Relaxed structures from a DFT study of these cases:
- a (001) superlattice of rutile TiO2 and GeO2; 1 and 3 cation planes in turn, stress-free
- rutile GeO2; stress-free

They can include metastable forms, forms that only their symmetry keeps from distorting, and reference structures, such as a clean host or a free molecule. Many lattices were held, and may come from another functional. Learned potentials proposed many of the starting structures, and made any amorphous part.

A crystal, started in the rutile structure (Ge3TiO8), relaxed in PBEsol with the lattice free:
{"group": "Cmmm", "cell": {"a": 6.306, "b": 6.335, "c": 5.811}, "sites": [["Ge", "2c", 0, 0.5, 0.5], ["Ge", "4k", 0, 0, 0.2515], ["O", "4i", 0, 0.1899, 0], ["O", "4j", 0, 0.195, 0.5], ["O", "8o", 0.1964, 0.5, 0.2549], ["Ti", "2b", 0, 0.5, 0]]}

A crystal, started in the rutile structure (Ge3TiO8), relaxed in r2SCAN+rVV10 with the lattice free:
{"group": "Cmmm", "cell": {"a": 6.277, "b": 6.309, "c": 5.801}, "sites": [["Ge", "2c", 0, 0.5, 0.5], ["Ge", "4k", 0, 0, 0.2519], ["O", "4i", 0, 0.1898, 0], ["O", "4j", 0, 0.1955, 0.5], ["O", "8o", 0.1973, 0.5, 0.2558], ["Ti", "2b", 0, 0.5, 0]]}

A crystal, started in the rutile structure (Ge3TiO8), relaxed in LDA with the lattice free:
{"group": "Cmmm", "cell": {"a": 6.246, "b": 6.274, "c": 5.775}, "sites": [["Ge", "2c", 0, 0.5, 0.5], ["Ge", "4k", 0, 0, 0.2515], ["O", "4i", 0, 0.1902, 0], ["O", "4j", 0, 0.1956, 0.5], ["O", "8o", 0.197, 0.5, 0.2551], ["Ti", "2b", 0, 0.5, 0]]}
